Relaxed point defects in SrAl2O4 (P63)

Each is one defect in a periodic cell, named by the atoms that it adds and removes. Nearby atoms may have rearranged, and its site needn't be the most stable one. Unless it was free, the lattice is the bulk crystal's, which may come from another functional.

One interstitial Mn atom (Al24MnO48Sr12, net moment 5 μB), relaxed in r2SCAN with the lattice free:
85
Lattice="4.482 7.6531 -0.0079 4.5025 -7.6656 0.0327 -0.0475 0.0467 -16.8569" pbc="T T T"
Sr 4.424 -2.599 -16.768
Sr 4.46 -7.594 -16.677
O 6.363 0.76 -16.673
O 1.882 2.046 -16.628
O 2.675 -3.674 -15.353
Al 5.764 5.061 -15.326
Al 6.058 0.132 -15.067
O 4.514 -0.708 -14.963
Al 1.531 2.393 -14.95
O 7.42 -0.957 -14.806
O 1.575 -0.907 -14.836
O 4.352 4.137 -14.765
O 5.981 -3.521 -14.659
O 4.418 -5.881 -14.535
Al 2.946 5.048 -14.308
Al 2.935 -4.978 -14.215
Al 3.035 -0.185 -14.175
O 2.784 1.543 -14.053
O 6.108 1.524 -14.005
O 3.07 -4.209 -12.591
Mn 1.825 -2.507 -12.553
Sr 8.833 0.003 -12.632
Sr 4.933 -2.593 -12.461
O 7.391 -2.475 -12.522
O 3.182 -0.874 -12.511
Sr 4.356 2.577 -12.45
O 1.672 1.072 -11.167
O 7.292 1.044 -10.993
Al 3.023 -4.876 -10.916
Al 2.967 -0.088 -10.895
Al 7.475 -2.415 -10.763
O 4.432 0.833 -10.531
O 4.569 -4.299 -10.297
O 5.995 -1.547 -10.328
O 2.944 3.564 -10.328
O 4.357 6.172 -10.326
Al 6.027 0.212 -10.094
Al 1.572 2.468 -10.119
O 6.11 3.478 -10.146
Al 5.796 5.216 -9.843
O 2.713 -1.346 -9.702
O 1.749 1.862 -8.498
O 6.31 0.555 -8.398
Sr 4.448 2.578 -8.394
Sr 4.461 -2.489 -8.344
O 5.253 5.019 -8.153
Sr 4.496 7.581 -8.199
Al 1.556 2.456 -6.86
O 6.207 -3.465 -6.754
Al 6.082 0.131 -6.707
O 4.525 -0.687 -6.568
Al 5.819 5.114 -6.516
O 4.484 -5.845 -6.385
O 2.885 -3.379 -6.343
O 7.441 -0.894 -6.249
O 1.608 -0.829 -6.138
O 2.953 1.765 -6.067
Al 3.101 0.043 -5.829
O 6.11 1.661 -5.843
Al 3.084 -5.019 -5.733
Al 7.353 -2.585 -5.734
O 4.482 4.426 -5.614
Sr 4.303 -2.461 -4.269
Sr 8.946 0.027 -4.182
O 3.527 -4.786 -4.059
O 6.666 -2.576 -4.12
O 3.466 -0.085 -4.126
Sr 4.465 2.451 -4.034
O 4.468 5.689 -2.701
Al 7.328 -2.6 -2.496
Al 3.091 -5.133 -2.405
Al 3.045 -0.123 -2.433
O 7.316 0.779 -2.411
O 1.541 0.76 -2.218
O 6.037 3.313 -2.061
O 2.903 -1.833 -2.046
O 2.891 3.369 -2.019
Al 5.818 5.046 -1.792
O 4.428 0.631 -1.687
O 6.24 -1.682 -1.452
Al 1.572 2.35 -1.457
O 4.465 -4.622 -1.438
Al 6.07 0.066 -1.418
O 5.317 5.255 -0.139
Sr 4.518 2.575 -0.043
